Relaxed structures from a DFT study of GaAs (F-43m); in compression along [111]

They can include metastable forms, forms that only their symmetry keeps from distorting, and reference structures, such as a clean host or a free molecule. Many lattices were held, and may come from another functional.

The crystal (GaAs), relaxed in r2SCAN with its compressive strain held at 0.8% and its other strains free:
{"group": "R3m", "cell": {"a": 4.015, "c": 9.742}, "sites": [["As", "3a", 0, 0, 0.2504], ["Ga", "3a", 0, 0, 0.9996]]}

The crystal (GaAs), relaxed in r2SCAN with its compressive strain held at 2% and its other strains free:
{"group": "R3m", "cell": {"a": 4.024, "c": 9.624}, "sites": [["As", "3a", 0, 0, 0.2512], ["Ga", "3a", 0, 0, 0.9989]]}

The crystal (GaAs), relaxed in r2SCAN with its compressive strain held at 4% and its other strains free:
{"group": "R3m", "cell": {"a": 4.041, "c": 9.428}, "sites": [["As", "3a", 0, 0, 0.2525], ["Ga", "3a", 0, 0, 0.9975]]}

The crystal (GaAs), relaxed in r2SCAN with its compressive strain held at 6% and its other strains free:
{"group": "R3m", "cell": {"a": 4.06, "c": 9.231}, "sites": [["As", "3a", 0, 0, 0.2541], ["Ga", "3a", 0, 0, 0.9959]]}

The crystal (GaAs), relaxed in r2SCAN with its compressive strain held at 8% and its other strains free:
{"group": "R3m", "cell": {"a": 4.079, "c": 9.035}, "sites": [["As", "3a", 0, 0, 0.2559], ["Ga", "3a", 0, 0, 0.9941]]}

The crystal (GaAs), relaxed in r2SCAN with its compressive strain held at 10% and its other strains free:
{"group": "R3m", "cell": {"a": 4.103, "c": 8.839}, "sites": [["As", "3a", 0, 0, 0.258], ["Ga", "3a", 0, 0, 0.992]]}

The crystal (GaAs), relaxed in r2SCAN with its compressive strain held at 12% and its other strains free:
{"group": "R3m", "cell": {"a": 4.127, "c": 8.642}, "sites": [["As", "3a", 0, 0, 0.2604], ["Ga", "3a", 0, 0, 0.9896]]}

The crystal (GaAs), relaxed in r2SCAN with its compressive strain held at 14% and its other strains free:
{"group": "R3m", "cell": {"a": 4.158, "c": 8.446}, "sites": [["As", "3a", 0, 0, 0.2633], ["Ga", "3a", 0, 0, 0.9867]]}

The crystal (GaAs), relaxed in r2SCAN with its compressive strain held at 16% and its other strains free:
{"group": "R3m", "cell": {"a": 4.185, "c": 8.249}, "sites": [["As", "3a", 0, 0, 0.2661], ["Ga", "3a", 0, 0, 0.9839]]}

The crystal (GaAs), relaxed in r2SCAN with its compressive strain held at 18% and its other strains free:
{"group": "R3m", "cell": {"a": 4.218, "c": 8.053}, "sites": [["As", "3a", 0, 0, 0.2695], ["Ga", "3a", 0, 0, 0.9805]]}

The crystal (GaAs), relaxed in r2SCAN with its compressive strain held at 22% and its other strains free:
{"group": "R3m", "cell": {"a": 4.292, "c": 7.66}, "sites": [["As", "3a", 0, 0, 0.2781], ["Ga", "3a", 0, 0, 0.9719]]}

The crystal (GaAs), relaxed in r2SCAN with its compressive strain held at 24% and its other strains free:
{"group": "R3m", "cell": {"a": 4.343, "c": 7.464}, "sites": [["As", "3a", 0, 0, 0.2846], ["Ga", "3a", 0, 0, 0.9654]]}

The crystal (GaAs), relaxed in r2SCAN with its compressive strain held at 20% and its other strains free:
{"group": "R3m", "cell": {"a": 4.251, "c": 7.857}, "sites": [["As", "3a", 0, 0, 0.2734], ["Ga", "3a", 0, 0, 0.9766]]}

The crystal (GaAs), relaxed in PBEsol with its compressive strain held at 0.8% and its other strains free:
{"group": "R3m", "cell": {"a": 4.01, "c": 9.728}, "sites": [["As", "3a", 0, 0, 0.2505], ["Ga", "3a", 0, 0, 0.9995]]}

The crystal (GaAs), relaxed in PBEsol with its compressive strain held at 2% and its other strains free:
{"group": "R3m", "cell": {"a": 4.019, "c": 9.61}, "sites": [["As", "3a", 0, 0, 0.2512], ["Ga", "3a", 0, 0, 0.9988]]}

The crystal (GaAs), relaxed in PBEsol with its compressive strain held at 4% and its other strains free:
{"group": "R3m", "cell": {"a": 4.036, "c": 9.414}, "sites": [["As", "3a", 0, 0, 0.2527], ["Ga", "3a", 0, 0, 0.9973]]}

The crystal (GaAs), relaxed in PBEsol with its compressive strain held at 6% and its other strains free:
{"group": "R3m", "cell": {"a": 4.055, "c": 9.218}, "sites": [["As", "3a", 0, 0, 0.2543], ["Ga", "3a", 0, 0, 0.9957]]}

The crystal (GaAs), relaxed in PBEsol with its compressive strain held at 8% and its other strains free:
{"group": "R3m", "cell": {"a": 4.08, "c": 9.022}, "sites": [["As", "3a", 0, 0, 0.2563], ["Ga", "3a", 0, 0, 0.9937]]}

The crystal (GaAs), relaxed in PBEsol with its compressive strain held at 10% and its other strains free:
{"group": "R3m", "cell": {"a": 4.102, "c": 8.826}, "sites": [["As", "3a", 0, 0, 0.2584], ["Ga", "3a", 0, 0, 0.9916]]}

The crystal (GaAs), relaxed in PBEsol with its compressive strain held at 12% and its other strains free:
{"group": "R3m", "cell": {"a": 4.129, "c": 8.629}, "sites": [["As", "3a", 0, 0, 0.2611], ["Ga", "3a", 0, 0, 0.9889]]}

The crystal (GaAs), relaxed in PBEsol with its compressive strain held at 14% and its other strains free:
{"group": "R3m", "cell": {"a": 4.156, "c": 8.433}, "sites": [["As", "3a", 0, 0, 0.2639], ["Ga", "3a", 0, 0, 0.9861]]}

The crystal (GaAs), relaxed in PBEsol with its compressive strain held at 16% and its other strains free:
{"group": "R3m", "cell": {"a": 4.186, "c": 8.237}, "sites": [["As", "3a", 0, 0, 0.2671], ["Ga", "3a", 0, 0, 0.9829]]}

The crystal (GaAs), relaxed in PBEsol with its compressive strain held at 20% and its other strains free:
{"group": "R3m", "cell": {"a": 4.251, "c": 7.845}, "sites": [["As", "3a", 0, 0, 0.2759], ["Ga", "3a", 0, 0, 0.9741]]}

The crystal (GaAs), relaxed in PBEsol with its compressive strain held at 18% and its other strains free:
{"group": "R3m", "cell": {"a": 4.217, "c": 8.041}, "sites": [["As", "3a", 0, 0, 0.2711], ["Ga", "3a", 0, 0, 0.9789]]}

The crystal (GaAs), relaxed in PBEsol with its compressive strain held at 22% and its other strains free:
{"group": "R3m", "cell": {"a": 4.295, "c": 7.649}, "sites": [["As", "3a", 0, 0, 0.2825], ["Ga", "3a", 0, 0, 0.9675]]}

The crystal (GaAs), relaxed in RPBE with its compressive strain held at 0.8% and its other strains free:
{"group": "R3m", "cell": {"a": 4.11, "c": 9.975}, "sites": [["As", "3a", 0, 0, 0.2504], ["Ga", "3a", 0, 0, 0.9996]]}

The crystal (GaAs), relaxed in RPBE with its compressive strain held at 2% and its other strains free:
{"group": "R3m", "cell": {"a": 4.119, "c": 9.854}, "sites": [["As", "3a", 0, 0, 0.251], ["Ga", "3a", 0, 0, 0.999]]}

The crystal (GaAs), relaxed in RPBE with its compressive strain held at 4% and its other strains free:
{"group": "R3m", "cell": {"a": 4.135, "c": 9.653}, "sites": [["As", "3a", 0, 0, 0.2523], ["Ga", "3a", 0, 0, 0.9977]]}

The crystal (GaAs), relaxed in RPBE with its compressive strain held at 6% and its other strains free:
{"group": "R3m", "cell": {"a": 4.154, "c": 9.452}, "sites": [["As", "3a", 0, 0, 0.2538], ["Ga", "3a", 0, 0, 0.9962]]}

The crystal (GaAs), relaxed in RPBE with its compressive strain held at 8% and its other strains free:
{"group": "R3m", "cell": {"a": 4.176, "c": 9.251}, "sites": [["As", "3a", 0, 0, 0.2555], ["Ga", "3a", 0, 0, 0.9945]]}

The crystal (GaAs), relaxed in RPBE with its compressive strain held at 10% and its other strains free:
{"group": "R3m", "cell": {"a": 4.199, "c": 9.049}, "sites": [["As", "3a", 0, 0, 0.2576], ["Ga", "3a", 0, 0, 0.9924]]}

The crystal (GaAs), relaxed in RPBE with its compressive strain held at 12% and its other strains free:
{"group": "R3m", "cell": {"a": 4.225, "c": 8.848}, "sites": [["As", "3a", 0, 0, 0.2601], ["Ga", "3a", 0, 0, 0.9899]]}

The crystal (GaAs), relaxed in RPBE with its compressive strain held at 14% and its other strains free:
{"group": "R3m", "cell": {"a": 4.254, "c": 8.647}, "sites": [["As", "3a", 0, 0, 0.2628], ["Ga", "3a", 0, 0, 0.9872]]}

The crystal (GaAs), relaxed in RPBE with its compressive strain held at 16% and its other strains free:
{"group": "R3m", "cell": {"a": 4.283, "c": 8.446}, "sites": [["As", "3a", 0, 0, 0.2656], ["Ga", "3a", 0, 0, 0.9844]]}

The crystal (GaAs), relaxed in RPBE with its compressive strain held at 18% and its other strains free:
{"group": "R3m", "cell": {"a": 4.318, "c": 8.245}, "sites": [["As", "3a", 0, 0, 0.2692], ["Ga", "3a", 0, 0, 0.9808]]}

The crystal (GaAs), relaxed in RPBE with its compressive strain held at 22% and its other strains free:
{"group": "R3m", "cell": {"a": 4.398, "c": 7.843}, "sites": [["As", "3a", 0, 0, 0.2787], ["Ga", "3a", 0, 0, 0.9713]]}

The crystal (GaAs), relaxed in RPBE with its compressive strain held at 20% and its other strains free:
{"group": "R3m", "cell": {"a": 4.356, "c": 8.044}, "sites": [["As", "3a", 0, 0, 0.2733], ["Ga", "3a", 0, 0, 0.9767]]}

The crystal (GaAs), relaxed in RPBE with its compressive strain held at 21.5% and its other strains free:
{"group": "R3m", "cell": {"a": 4.387, "c": 7.893}, "sites": [["As", "3a", 0, 0, 0.2767], ["Ga", "3a", 0, 0, 0.9733]]}

The crystal (GaAs), relaxed in RPBE with its compressive strain held at 21% and its other strains free:
{"group": "R3m", "cell": {"a": 4.376, "c": 7.943}, "sites": [["As", "3a", 0, 0, 0.2757], ["Ga", "3a", 0, 0, 0.9743]]}
